Relaxed point defects in Ga2Te3 (Cc)

Each is one defect in a periodic cell, named by the atoms that it adds and removes. Nearby atoms may have rearranged, and its site needn't be the most stable one. Unless it was free, the lattice is the bulk crystal's, which may come from another functional.

One Te vacancy (Ga24Te35), relaxed in HSE06+D3(BJ):
59
Lattice="0 12.3706 0 8.389 -18.5559 6.6995 4.5848 0 -13.4657" pbc="T T T"
Te 4.992 0.973 -10.895
Te 4.635 9.114 -10.828
Ga 6.386 4.792 -10.151
Ga 4.139 3.423 -10.123
Ga 7.183 -3.191 -10.048
Te 10.615 -5.194 -7.771
Te 7.085 0.985 -7.712
Te 3.535 7.167 -7.699
Te 7.283 -7.185 -7.621
Te 10.943 -13.301 -7.499
Te 10.614 -9.019 -7.475
Te 3.805 -0.908 -7.505
Te 3.595 3.365 -7.492
Te 7.085 -2.893 -7.427
Ga 9.432 -11.275 -6.753
Ga 5.881 -5.142 -6.716
Ga 9.641 -3.085 -6.719
Ga 2.502 9.306 -6.734
Ga 6.069 3.074 -6.64
Te 9.458 -7.122 -4.395
Te 6.007 -1.064 -4.352
Te 2.399 5.191 -4.358
Te 9.825 -11.405 -4.139
Te 6.246 -5.255 -4.111
Te 9.91 -3.124 -4.089
Te 2.637 1 -4.142
Te 2.375 9.064 -4.119
Te 5.956 2.819 -4.045
Ga 8.5 -9.254 -3.365
Ga 11.804 -7.181 -3.42
Ga 8.357 -1.091 -3.37
Ga 4.74 5.073 -3.356
Ga 4.903 -3.129 -3.316
Ga 1.305 3.127 -3.326
Te 8.352 -5.15 -1.054
Te 4.787 0.957 -1.015
Te 1.181 7.185 -1.046
Te 8.354 -9.03 -0.75
Te 1.509 -0.944 -0.785
Te 8.635 -13.318 -0.745
Te 5.062 -7.154 -0.743
Te 4.742 -2.908 -0.693
Te 1.214 3.325 -0.677
Ga 10.694 -17.41 -0.083
Ga 7.125 -11.274 -0.039
Ga 3.499 -5.162 -0.003
Ga 7.294 -3.088 0.015
Ga 3.755 3.05 0.024
Ga 0.181 9.289 0.008
Te 7.175 -7.132 2.351
Te 3.635 -1.09 2.399
Te 7.44 -11.371 2.578
Te 3.498 -5.547 2.611
Te 7.164 -3.32 2.634
Te 3.581 2.81 2.622
Ga 9.536 -7.251 3.298
Ga 6.104 -9.22 3.368
Ga 5.987 -1.065 3.353
Ga 8.374 -17.489 6.677

Sb in place of one Te atom (Ga20SbTe29, charge +1), loosely relaxed in r2SCAN+rVV10:
50
Lattice="-9.5476 0 6.8385 -8.5289 -6.317 -6.8104 8.5289 -6.317 6.8104" pbc="T T T"
Te -8.236 -5.196 -4.024
Ga -9.686 -7.326 -3.37
Te -13.268 -5.313 -0.907
Te -5.995 -5.265 -0.912
Te -2.141 -7.286 -0.76
Te -2.326 -2.928 -0.845
Te -5.997 -9.302 -0.744
Te -9.381 -7.291 -0.722
Ga -3.593 -5.169 -0.048
Ga -0.033 -11.473 0.111
Ga -3.463 -9.421 0.077
Ga -10.937 -5.297 0.123
Ga -6.98 -3.146 0.16
Te -14.408 -7.396 2.436
Te -7.182 -7.39 2.377
Te 0.123 -7.309 2.404
Te -3.484 -1.07 2.373
Te -3.232 -5.34 2.605
Te -10.742 -9.724 2.707
Te -3.561 -9.593 2.73
Te -10.498 -5.487 2.725
Te 0.099 -3.234 2.665
Te -7.023 -3.378 2.792
Ga -4.82 -7.349 3.344
Ga -11.78 -3.271 3.343
Ga -8.189 -9.506 3.447
Ga 2.474 -7.417 3.425
Ga 2.666 -3.21 3.423
Ga -12.066 -7.496 3.45
Ga -4.465 -3.164 3.482
Ga -1.063 -9.261 3.566
Te -1.008 -5.262 5.778
Te 6.141 -5.233 5.939
Te -4.488 -7.293 5.988
Te -8.311 -5.284 5.95
Te -8.145 -0.926 6.008
Te -8.313 -9.29 6.092
Te 2.826 -7.309 6.072
Te -4.646 -3.007 6.117
Sb -1.034 -9.405 6.351
Ga -5.772 -9.47 6.823
Ga 1.34 -5.235 6.81
Ga -5.921 -5.226 6.865
Ga -2.11 -3.198 6.877
Ga -9.354 -3.121 6.855
Te -1.97 -7.739 8.65
Te 1.681 -5.351 9.449
Te -5.825 -9.64 9.478
Te -5.53 -5.388 9.498
Ga 0.235 -7.449 10.158

Sb in place of one Te atom (Ga20SbTe29, atomic moments summing to 0.5 μB), relaxed in r2SCAN+rVV10:
50
Lattice="-9.5476 0 6.8385 -8.5289 -6.317 -6.8104 8.5289 -6.317 6.8104" pbc="T T T"
Te -8.205 -5.386 -4.134
Ga -9.707 -7.442 -3.389
Te -5.984 -5.259 -0.918
Te -13.221 -5.246 -0.94
Te -2.15 -7.284 -0.808
Te -5.984 -9.305 -0.741
Te -9.349 -7.279 -0.75
Te -2.352 -2.999 -0.726
Ga -3.438 -9.456 0.036
Ga -10.84 -5.196 -0.007
Ga -3.611 -5.226 0.024
Ga -7.041 -3.114 0.022
Ga -0.023 -11.588 0.052
Sb 0.122 -7.394 2.079
Te -14.39 -7.361 2.416
Te -3.53 -1.103 2.424
Te -7.136 -7.368 2.451
Te -10.495 -5.34 2.642
Te -3.532 -9.679 2.675
Te -10.755 -9.62 2.702
Te -3.242 -5.4 2.661
Te 0.121 -3.353 2.68
Te -7.131 -3.312 2.672
Ga -0.939 -9.431 3.365
Ga -4.771 -7.45 3.425
Ga -12.029 -7.382 3.388
Ga 2.401 -7.356 3.362
Ga -4.568 -3.22 3.444
Ga 2.685 -3.178 3.418
Ga -8.203 -9.465 3.477
Ga -11.796 -3.173 3.461
Te -8.267 -5.252 5.845
Te -1.073 -5.266 5.905
Te 6.16 -5.257 5.851
Te -1.052 -9.289 6.04
Te 2.774 -7.261 6.024
Te -4.434 -7.295 6.076
Te -4.678 -2.993 6.086
Te -8.051 -0.977 6.077
Te -8.306 -9.327 6.183
Ga -5.726 -9.458 6.917
Ga -5.911 -5.224 6.855
Ga 1.299 -5.211 6.856
Ga -9.347 -3.155 6.871
Ga -2.126 -3.123 6.862
Te -2.22 -7.379 9.252
Te -5.531 -5.337 9.486
Te 1.644 -5.336 9.501
Te -5.828 -9.617 9.553
Ga 0.139 -7.402 10.24

Sb in place of one Te atom (Ga40SbTe59, charge -1), relaxed in r2SCAN+rVV10:
100
Lattice="4.9136 -12.6339 6.816 4.9136 12.6339 6.816 -13.1629 -6.317 6.8441" pbc="T T T"
Te -3.514 -1.049 2.446
Te 0.308 0.986 2.621
Te 0.095 -3.34 2.678
Ga -4.562 -3.169 3.439
Ga -1.143 -1.083 3.409
Ga 2.445 5.22 3.41
Te -8.293 -5.27 5.882
Te -1.065 -5.276 5.87
Te -4.695 1.001 5.912
Te 2.532 1.06 5.874
Te 2.781 -7.285 6.041
Te -0.856 -0.938 6.043
Te 2.797 5.332 6.042
Te -1.057 -9.283 6.08
Te -4.434 -7.285 6.056
Te -4.673 -2.977 6.089
Te 2.552 -2.967 6.082
Sb -1.155 3.538 6.15
Ga 4.914 -11.535 6.818
Ga -5.919 -5.215 6.821
Ga 1.305 -5.21 6.815
Ga -2.099 -3.126 6.837
Ga 4.896 1.101 6.799
Ga -2.269 1.246 6.762
Ga 1.365 3.182 6.8
Ga 1.319 7.396 6.793
Ga 1.496 -9.468 6.859
Ga -9.352 -3.15 6.879
Te 5.037 -7.4 9.197
Te -9.444 -7.355 9.285
Te -2.216 -7.349 9.29
Te -5.839 -1.059 9.277
Te 1.395 -1.04 9.267
Te -2.221 5.286 9.337
Te 5.02 5.283 9.265
Te -1.995 0.949 9.441
Te 5.241 0.972 9.441
Te 1.623 7.282 9.443
Te -9.218 -11.656 9.47
Te -1.973 -11.667 9.463
Te -5.822 -9.665 9.503
Te 1.418 -9.662 9.488
Te -5.606 -5.352 9.464
Te 1.633 -5.353 9.454
Te -9.456 -3.343 9.529
Te -2.213 -3.336 9.493
Te 5.011 -3.347 9.496
Te -5.823 2.975 9.5
Te 1.424 2.978 9.479
Ga -3.467 -13.731 10.227
Ga -7.079 -7.429 10.235
Ga 0.163 -7.443 10.218
Ga -3.467 -1.095 10.226
Ga 3.763 -1.1 10.218
Ga 3.961 3.159 10.248
Ga 0.172 5.189 10.228
Ga -10.506 -9.473 10.276
Ga -3.259 -9.483 10.264
Ga -6.895 -3.175 10.275
Ga 0.35 -3.17 10.252
Ga -3.253 3.119 10.26
Ga 3.974 -9.455 10.388
Te -6.993 -11.583 12.684
Te -3.398 -5.272 12.697
Te 3.847 -5.281 12.682
Te -6.994 1.04 12.706
Te 0.235 1.03 12.701
Te 7.463 1.047 12.67
Te -6.996 -15.615 12.913
Te -3.156 -13.606 12.87
Te -3.38 -9.288 12.911
Te -6.769 -7.284 12.877
Te 0.463 -7.288 12.865
Te -7.001 -2.979 12.924
Te 0.238 -2.98 12.903
Te 7.467 -2.978 12.894
Te -3.156 -0.975 12.873
Te 4.078 -0.959 12.86
Te -3.372 3.338 12.909
Te -6.767 5.349 12.869
Ga -4.627 -11.527 13.643
Ga -1.02 -5.222 13.625
Ga -4.623 1.105 13.644
Ga 2.605 1.117 13.64
Ga -8.051 -9.467 13.687
Ga -0.812 -9.49 13.656
Ga -4.444 -3.145 13.686
Ga 2.804 -3.149 13.662
Ga -8.048 3.169 13.689
Ga -0.81 3.165 13.668
Te -4.533 -7.363 16.099
Te -0.92 -1.042 16.087
Te -4.303 -11.67 16.281
Te -0.693 -5.354 16.265
Te -4.527 -3.338 16.337
Te 2.698 -3.338 16.315
Ga -2.163 -7.431 17.048
Ga -5.583 -9.49 17.091
Ga -1.961 -3.17 17.085
Ga -5.779 -1.095 17.062

As in place of one Te atom (AsGa20Te29, charge +1), relaxed in r2SCAN+rVV10:
50
Lattice="-9.5476 0 6.8385 -8.5289 -6.317 -6.8104 8.5289 -6.317 6.8104" pbc="T T T"
Te -8.238 -5.199 -4.016
Ga -9.682 -7.328 -3.374
Te -13.188 -5.267 -0.898
Te -6.013 -5.272 -0.916
Te -2.321 -2.888 -0.881
Te -2.151 -7.257 -0.774
Te -5.99 -9.31 -0.734
Te -9.373 -7.267 -0.731
Ga -3.599 -5.128 -0.073
Ga -0.045 -11.472 0.116
Ga -3.451 -9.4 0.108
Ga -10.839 -5.21 0.106
Ga -7.11 -3.195 0.132
Te -3.467 -1.078 2.335
Te -14.413 -7.396 2.407
Te -7.177 -7.396 2.368
Te 0.078 -7.349 2.482
Te -3.237 -5.326 2.579
Te -10.757 -9.707 2.703
Te -10.471 -5.477 2.719
Te 0.105 -3.232 2.658
Te -3.551 -9.586 2.77
Te -7.045 -3.393 2.777
Ga -4.819 -7.338 3.343
Ga -11.752 -3.253 3.296
Ga -8.201 -9.5 3.448
Ga -12.073 -7.469 3.434
Ga 2.461 -7.415 3.435
Ga 2.672 -3.204 3.429
Ga -4.478 -3.156 3.455
Ga -1.06 -9.297 3.715
Te -1.043 -5.212 5.776
Te 6.125 -5.214 5.945
Te -4.505 -7.259 5.985
Te -8.337 -5.303 6.008
Te -8.164 -0.914 5.963
Te -8.313 -9.292 6.096
Te 2.751 -7.351 6.09
Te -4.674 -2.978 6.094
As -1 -9.479 6.367
Ga -5.764 -9.45 6.819
Ga 1.311 -5.23 6.804
Ga -9.358 -3.104 6.847
Ga -5.932 -5.201 6.875
Ga -2.137 -3.147 6.874
Te -1.912 -7.813 8.484
Te 1.666 -5.344 9.441
Te -5.813 -9.623 9.472
Te -5.533 -5.39 9.51
Ga 0.218 -7.457 10.104

As in place of one Te atom (AsGa20Te29, atomic moments summing to 0.5 μB), loosely relaxed in r2SCAN+rVV10:
50
Lattice="-9.5476 0 6.8385 -8.5289 -6.317 -6.8104 8.5289 -6.317 6.8104" pbc="T T T"
Te -8.193 -5.385 -4.143
Ga -9.713 -7.432 -3.4
Te -13.227 -5.245 -0.951
Te -5.981 -5.263 -0.916
Te -9.36 -7.273 -0.757
Te -2.122 -7.269 -0.777
Te -5.978 -9.301 -0.733
Te -2.358 -2.986 -0.726
Ga -0.023 -11.578 0.045
Ga -3.424 -9.444 0.028
Ga -10.844 -5.183 -0.028
Ga -3.607 -5.218 0.028
Ga -7.036 -3.116 0.025
As 0.213 -7.589 2.116
Te -14.375 -7.381 2.439
Te -3.542 -1.09 2.422
Te -7.136 -7.378 2.456
Te -10.506 -5.32 2.626
Te -10.769 -9.619 2.719
Te -3.459 -9.634 2.671
Te -3.227 -5.395 2.666
Te 0.111 -3.352 2.677
Te -7.12 -3.302 2.671
Ga -0.859 -9.393 3.346
Ga 2.299 -7.427 3.328
Ga -12.014 -7.373 3.419
Ga -4.762 -7.439 3.424
Ga -4.557 -3.216 3.449
Ga 2.672 -3.192 3.429
Ga -8.213 -9.466 3.494
Ga -11.795 -3.15 3.462
Te 6.158 -5.256 5.848
Te -8.284 -5.247 5.832
Te -1.082 -5.245 5.919
Te -1.04 -9.269 6.024
Te 2.735 -7.259 5.979
Te -4.434 -7.294 6.075
Te -4.687 -2.992 6.094
Te -8.048 -0.969 6.086
Te -8.315 -9.308 6.203
Ga -5.932 -5.231 6.84
Ga -5.731 -9.46 6.908
Ga 1.291 -5.202 6.863
Ga -9.352 -3.151 6.867
Ga -2.138 -3.109 6.88
Te -2.206 -7.364 9.244
Te -5.825 -9.637 9.542
Te -5.626 -5.395 9.475
Te 1.649 -5.328 9.508
Ga 0.147 -7.398 10.249

As in place of one Te atom (AsGa40Te59, charge -1), relaxed in r2SCAN+rVV10:
100
Lattice="4.9136 -12.6339 6.816 4.9136 12.6339 6.816 -13.1629 -6.317 6.8441" pbc="T T T"
Te -3.501 -1.019 2.439
As 0.387 0.964 2.644
Te 0.066 -3.27 2.685
Ga -1.065 -0.883 3.292
Ga -4.542 -3.136 3.43
Ga 2.438 5.202 3.393
Te 2.552 1.045 5.841
Te -8.3 -5.269 5.886
Te -1.07 -5.275 5.877
Te -4.677 1.047 5.882
Te -4.453 -7.283 6.046
Te 2.78 -7.284 6.046
Te -0.841 -0.944 5.993
Te -1.054 3.318 6.006
Te 2.779 5.345 6.039
Te -1.062 -9.287 6.078
Te -4.669 -2.971 6.083
Te 2.55 -2.968 6.075
Ga 1.503 -9.484 6.85
Ga -5.927 -5.204 6.82
Ga 1.304 -5.209 6.809
Ga -2.098 -3.115 6.82
Ga -2.29 1.113 6.803
Ga 1.476 3.162 6.827
Ga 1.302 7.422 6.805
Ga -9.371 -3.144 6.869
Ga 4.888 -11.54 7.064
Te -2.212 -7.356 9.284
Te 4.976 -7.404 9.314
Te -9.471 -7.332 9.299
Te -5.842 -1.04 9.276
Te 1.389 -1.036 9.264
Te -2.22 5.277 9.266
Te 5.01 5.289 9.267
Te 5.236 0.973 9.446
Te 1.624 7.29 9.447
Te -1.987 -11.664 9.462
Te -9.238 -11.646 9.465
Te -5.837 -9.656 9.506
Te 1.424 -9.669 9.484
Te -5.608 -5.346 9.463
Te 1.624 -5.342 9.451
Te -9.462 -3.356 9.519
Te -2.217 -3.328 9.482
Te 5.005 -3.342 9.491
Te -2.001 0.979 9.455
Te -5.847 2.99 9.52
Te 1.393 2.976 9.485
Ga -3.471 -13.735 10.233
Ga 4.075 -9.694 10.153
Ga -7.099 -7.417 10.231
Ga 0.171 -7.444 10.212
Ga -3.472 -1.095 10.223
Ga 3.754 -1.099 10.221
Ga 3.955 3.161 10.248
Ga 0.146 5.217 10.217
Ga -10.537 -9.464 10.262
Ga -3.272 -9.483 10.261
Ga -6.902 -3.164 10.263
Ga 0.341 -3.162 10.254
Ga -3.281 3.16 10.262
Te -7.004 -11.592 12.696
Te -3.38 -5.262 12.692
Te 3.839 -5.274 12.685
Te -7.005 1.042 12.705
Te 0.239 1.039 12.695
Te 7.526 1.073 12.665
Te -3.153 -13.602 12.875
Te -3.381 -9.293 12.912
Te -6.766 -7.284 12.874
Te 0.461 -7.286 12.861
Te -6.99 -2.976 12.918
Te 0.233 -2.97 12.908
Te 7.47 -2.973 12.9
Te -3.152 -0.957 12.865
Te 4.091 -0.963 12.858
Te -3.382 3.357 12.915
Te -6.801 5.374 12.907
Te -7.012 -15.641 12.961
Ga -4.636 -11.533 13.643
Ga -8.251 -5.214 13.647
Ga -1.012 -5.213 13.645
Ga -4.636 1.115 13.639
Ga 2.613 1.109 13.636
Ga -8.054 -9.465 13.682
Ga -0.821 -9.466 13.682
Ga -4.43 -3.138 13.689
Ga 2.799 -3.141 13.67
Ga -8.037 3.179 13.701
Ga -0.82 3.168 13.672
Te -4.538 -7.369 16.091
Te -0.931 -1.056 16.112
Te -4.324 -11.673 16.283
Te -0.703 -5.345 16.287
Te -4.536 -3.336 16.339
Te 2.707 -3.335 16.323
Ga -5.593 -9.484 17.098
Ga -2.186 -7.405 17.093
Ga -1.978 -3.172 17.137
Ga -5.787 -1.094 17.068

Cr in place of one Ga atom (CrGa19Te30, charge +3, atomic moments summing to 2 μB), relaxed in r2SCAN+rVV10:
50
Lattice="-9.5476 0 6.8385 -8.5289 -6.317 -6.8104 8.5289 -6.317 6.8104" pbc="T T T"
Te -8.256 -5.365 -4.231
Ga -9.696 -7.471 -3.364
Te -5.961 -5.221 -1.1
Te -13.251 -5.3 -0.967
Te -5.985 -9.279 -0.718
Te -9.335 -7.313 -0.726
Te -2.097 -7.274 -0.748
Te -2.371 -2.965 -0.738
Ga -3.438 -9.48 0.039
Ga -10.888 -5.277 0.015
Ga -3.629 -5.234 -0.009
Ga -7.04 -3.163 0.033
Te -7.131 -7.387 2.372
Te -14.386 -7.345 2.41
Te -3.525 -1.049 2.46
Te 0.097 -7.34 2.609
Te -3.288 -5.359 2.619
Te -10.49 -5.332 2.641
Te -10.773 -9.616 2.731
Te -3.484 -9.638 2.702
Te 0.116 -3.379 2.682
Te -7.123 -3.319 2.685
Cr -0.941 -9.509 3.413
Ga -4.792 -7.41 3.426
Ga -4.571 -3.187 3.449
Ga 2.67 -3.157 3.433
Ga -11.778 -3.132 3.445
Ga -8.216 -9.446 3.492
Ga -12.034 -7.359 3.452
Ga 2.557 -7.386 3.49
Te 6.18 -5.207 5.688
Te -8.295 -5.258 5.761
Te -1.042 -5.3 5.875
Te -1.078 -9.343 6.038
Te -8.318 -9.286 6.146
Te -4.426 -7.312 6.055
Te 2.866 -7.268 6.13
Te -4.692 -3.011 6.097
Te -8.041 -1.007 6.051
Ga -9.543 -11.584 6.777
Ga -5.946 -5.269 6.808
Ga -5.752 -9.485 6.851
Ga 1.323 -5.218 6.88
Ga -9.381 -3.183 6.86
Ga -2.144 -3.187 6.862
Te -2.166 -7.391 9.116
Te -5.572 -5.326 9.436
Te -5.812 -9.624 9.514
Te 1.666 -5.29 9.516
Ga 0.153 -7.386 10.226

Cr in place of one Ga atom (CrGa19Te30, charge +1, atomic moments summing to 2 μB), relaxed in r2SCAN+rVV10:
50
Lattice="-9.5476 0 6.8385 -8.5289 -6.317 -6.8104 8.5289 -6.317 6.8104" pbc="T T T"
Te -8.239 -5.348 -4.207
Ga -9.71 -7.439 -3.376
Te -13.239 -5.265 -0.976
Te -5.99 -5.255 -0.988
Te -2.119 -7.286 -0.768
Te -2.363 -3.002 -0.751
Te -5.971 -9.303 -0.72
Te -9.351 -7.308 -0.745
Ga -3.415 -9.478 0.026
Ga -10.878 -5.261 -0.001
Ga -3.631 -5.236 -0.006
Ga -7.038 -3.141 0.019
Te -14.413 -7.351 2.446
Te -7.139 -7.365 2.42
Te -3.532 -1.063 2.429
Te 0.131 -7.333 2.484
Te -10.505 -5.354 2.634
Te -3.28 -5.356 2.635
Te -10.769 -9.621 2.692
Te -3.457 -9.597 2.701
Te 0.097 -3.351 2.686
Te -7.137 -3.309 2.671
Ga -8.209 -9.466 3.44
Cr -0.911 -9.469 3.386
Ga -12.038 -7.389 3.426
Ga -4.793 -7.397 3.441
Ga 2.551 -7.394 3.441
Ga -11.778 -3.161 3.434
Ga -4.587 -3.186 3.435
Ga 2.661 -3.175 3.442
Te 6.164 -5.275 5.828
Te -8.308 -5.298 5.884
Te -1.056 -5.289 5.888
Te -1.075 -9.342 6.016
Te -8.301 -9.315 6.1
Te -4.419 -7.29 6.073
Te 2.822 -7.281 6.082
Te -4.689 -3.002 6.087
Te -8.026 -1.006 6.068
Ga -9.534 -11.573 6.788
Ga -5.743 -9.457 6.847
Ga -5.932 -5.243 6.838
Ga 1.316 -5.216 6.842
Ga -9.369 -3.168 6.861
Ga -2.137 -3.16 6.851
Te -2.188 -7.382 9.194
Te -5.818 -9.64 9.497
Te -5.543 -5.327 9.471
Te 1.668 -5.313 9.485
Ga 0.16 -7.392 10.235

Cr in place of one Ga atom (CrGa19Te30, charge -1, atomic moments summing to 3.2 μB), relaxed in r2SCAN+rVV10:
50
Lattice="-9.5476 0 6.8385 -8.5289 -6.317 -6.8104 8.5289 -6.317 6.8104" pbc="T T T"
Te -8.175 -5.352 -4.139
Ga -9.677 -7.394 -3.413
Te -13.217 -5.274 -0.92
Te -5.959 -5.267 -0.943
Te -6.002 -9.325 -0.756
Te -9.351 -7.305 -0.753
Te -2.119 -7.305 -0.758
Te -2.358 -3.012 -0.732
Ga -10.837 -5.229 0.024
Ga -3.602 -5.245 0.022
Ga -7.047 -3.146 0.027
Ga -0.007 -11.56 0.055
Ga -3.463 -9.458 0.071
Te 0.184 -7.323 2.25
Te -3.517 -1.069 2.419
Te -14.374 -7.367 2.455
Te -7.191 -7.349 2.458
Te -10.743 -9.633 2.693
Te -3.565 -9.634 2.668
Te -10.516 -5.361 2.67
Te -3.278 -5.367 2.663
Te -7.115 -3.291 2.669
Te 0.091 -3.348 2.663
Ga -8.184 -9.497 3.442
Cr -0.912 -9.41 3.366
Ga -12.017 -7.413 3.446
Ga -4.807 -7.443 3.39
Ga 2.454 -7.345 3.376
Ga -4.565 -3.18 3.438
Ga 2.645 -3.178 3.412
Ga -11.818 -3.187 3.454
Te -8.254 -5.226 5.786
Te -1.073 -5.302 5.896
Te 6.16 -5.244 5.868
Te -4.431 -7.295 6.047
Te 2.794 -7.292 6.032
Te -1.025 -9.391 6.058
Te -8.285 -9.335 6.092
Te -4.658 -3.008 6.089
Te -8.054 -0.975 6.072
Ga -5.922 -5.238 6.835
Ga 1.307 -5.241 6.826
Ga -9.345 -3.16 6.849
Ga -5.734 -9.457 6.863
Ga -2.109 -3.154 6.85
Te -2.245 -7.381 9.272
Te -5.843 -9.601 9.513
Te 1.655 -5.357 9.47
Te -5.533 -5.308 9.47
Ga 0.127 -7.397 10.238

Cr in place of one Ga atom (CrGa19Te30, charge -3, atomic moments summing to 3.2 μB), relaxed in r2SCAN+rVV10:
50
Lattice="-9.5476 0 6.8385 -8.5289 -6.317 -6.8104 8.5289 -6.317 6.8104" pbc="T T T"
Te -8.149 -5.379 -4.16
Ga -9.611 -7.421 -3.451
Te -13.237 -5.259 -0.955
Te -5.983 -5.26 -0.924
Te -6.033 -9.299 -0.773
Te -9.377 -7.255 -0.799
Te -2.163 -7.318 -0.714
Te -2.372 -3.028 -0.735
Ga -10.811 -5.087 -0.029
Ga -7.057 -3.099 -0.008
Ga -0.016 -11.558 0.077
Ga -3.504 -9.458 0.127
Ga -3.626 -5.248 0.06
Te 0.195 -7.336 2.25
Te -3.471 -1.11 2.392
Te -14.352 -7.365 2.468
Te -7.199 -7.394 2.454
Te -10.706 -9.645 2.642
Te -7.094 -3.298 2.642
Te -3.585 -9.66 2.719
Te -10.522 -5.399 2.667
Te -3.281 -5.377 2.708
Te 0.113 -3.402 2.654
Cr -0.974 -9.452 3.407
Ga -4.82 -7.461 3.407
Ga 2.436 -7.346 3.359
Ga 2.655 -3.18 3.408
Ga -8.174 -9.541 3.491
Ga -11.99 -7.457 3.466
Ga -11.821 -3.25 3.46
Ga -4.559 -3.175 3.464
Te -8.235 -5.218 5.743
Te -1.061 -5.378 5.811
Te 6.148 -5.216 5.879
Te 2.825 -7.271 6.018
Te -8.339 -9.294 6.126
Te -1.02 -9.175 6.087
Te -4.447 -7.272 6.061
Te -4.629 -2.958 6.107
Te -8.05 -0.98 6.066
Ga -5.765 -9.455 6.848
Ga -5.918 -5.189 6.823
Ga 1.296 -5.249 6.82
Ga -9.346 -3.171 6.842
Ga -2.039 -3.183 6.78
Te -2.275 -7.382 9.372
Te -5.838 -9.599 9.503
Te 1.663 -5.394 9.491
Te -5.528 -5.302 9.453
Ga 0.134 -7.429 10.245

Cr in place of one Ga atom (CrGa19Te30, charge -2, atomic moments summing to 3.8 μB), relaxed in r2SCAN+rVV10:
50
Lattice="-9.5476 0 6.8385 -8.5289 -6.317 -6.8104 8.5289 -6.317 6.8104" pbc="T T T"
Te -8.176 -5.366 -4.145
Ga -9.662 -7.368 -3.401
Te -5.929 -5.237 -1.033
Te -13.254 -5.239 -0.908
Te -6.076 -9.262 -0.739
Te -9.402 -7.306 -0.739
Te -2.142 -7.296 -0.741
Te -2.331 -2.982 -0.745
Ga -3.497 -9.49 -0.017
Ga -10.88 -5.236 0.023
Ga -3.596 -5.203 0.005
Ga -7.046 -3.156 -0.007
Te -7.076 -7.37 2.353
Te -3.5 -1.062 2.408
Te -14.349 -7.391 2.45
Te 0.122 -7.393 2.474
Te -3.243 -5.331 2.648
Te -7.1 -3.352 2.644
Te 0.115 -3.296 2.639
Te -10.712 -9.641 2.733
Te -3.494 -9.593 2.659
Te -10.497 -5.362 2.665
Ga -0.928 -9.554 3.434
Ga -4.749 -7.388 3.414
Ga 2.501 -7.39 3.417
Ga -11.809 -3.182 3.45
Ga -4.562 -3.161 3.435
Ga 2.656 -3.188 3.442
Ga -8.133 -9.445 3.48
Ga -11.996 -7.421 3.455
Te 6.004 -5.262 5.821
Te -8.34 -5.355 5.924
Te -1.067 -5.278 5.889
Te -7.983 -1.032 6.039
Te -8.302 -9.287 6.076
Te -1.088 -9.329 6.096
Te 2.815 -7.296 6.069
Te -4.403 -7.243 6.05
Te -4.685 -3.004 6.092
Cr -9.571 -11.592 6.807
Ga -5.79 -9.385 6.794
Ga -5.96 -5.236 6.842
Ga 1.31 -5.223 6.836
Ga -9.29 -3.137 6.802
Ga -2.143 -3.166 6.889
Te -2.201 -7.393 9.266
Te -5.823 -9.614 9.459
Te 1.637 -5.355 9.468
Te -5.529 -5.335 9.48
Ga 0.167 -7.449 10.268

Cr in place of one Ga atom (CrGa19Te30, atomic moments summing to 2.6 μB), relaxed in r2SCAN+rVV10:
50
Lattice="-9.5476 0 6.8385 -8.5289 -6.317 -6.8104 8.5289 -6.317 6.8104" pbc="T T T"
Te -8.211 -5.375 -4.142
Ga -9.7 -7.438 -3.37
Te -13.219 -5.265 -0.962
Te -5.973 -5.274 -0.955
Te -2.114 -7.287 -0.787
Te -5.988 -9.318 -0.746
Te -9.35 -7.324 -0.732
Te -2.362 -3 -0.738
Ga -0.006 -11.571 0.034
Ga -3.436 -9.456 0.008
Ga -10.857 -5.258 0.017
Ga -3.611 -5.237 0.004
Ga -7.041 -3.164 0.047
Te 0.089 -7.289 2.298
Te -14.394 -7.362 2.439
Te -7.155 -7.372 2.437
Te -3.529 -1.049 2.445
Te -3.402 -9.543 2.645
Te -3.284 -5.339 2.649
Te -10.766 -9.629 2.703
Te -10.519 -5.343 2.651
Te 0.094 -3.351 2.668
Te -7.13 -3.308 2.694
Ga -8.202 -9.485 3.449
Cr -0.836 -9.421 3.396
Ga -12.029 -7.391 3.421
Ga -4.784 -7.412 3.406
Ga 2.43 -7.385 3.395
Ga -11.806 -3.153 3.445
Ga -4.581 -3.17 3.448
Ga 2.655 -3.178 3.418
Te -8.277 -5.255 5.811
Te -1.068 -5.304 5.891
Te 6.163 -5.267 5.852
Te 2.784 -7.3 6.038
Te -1.038 -9.393 6.066
Te -8.296 -9.336 6.105
Te -4.417 -7.303 6.055
Te -4.673 -3.017 6.101
Te -8.044 -0.985 6.079
Ga -5.93 -5.256 6.829
Ga 1.307 -5.234 6.834
Ga -9.356 -3.164 6.846
Ga -5.738 -9.462 6.851
Ga -2.125 -3.173 6.861
Te -2.21 -7.358 9.254
Te -5.842 -9.62 9.501
Te -5.575 -5.346 9.469
Te 1.678 -5.321 9.477
Ga 0.157 -7.389 10.243
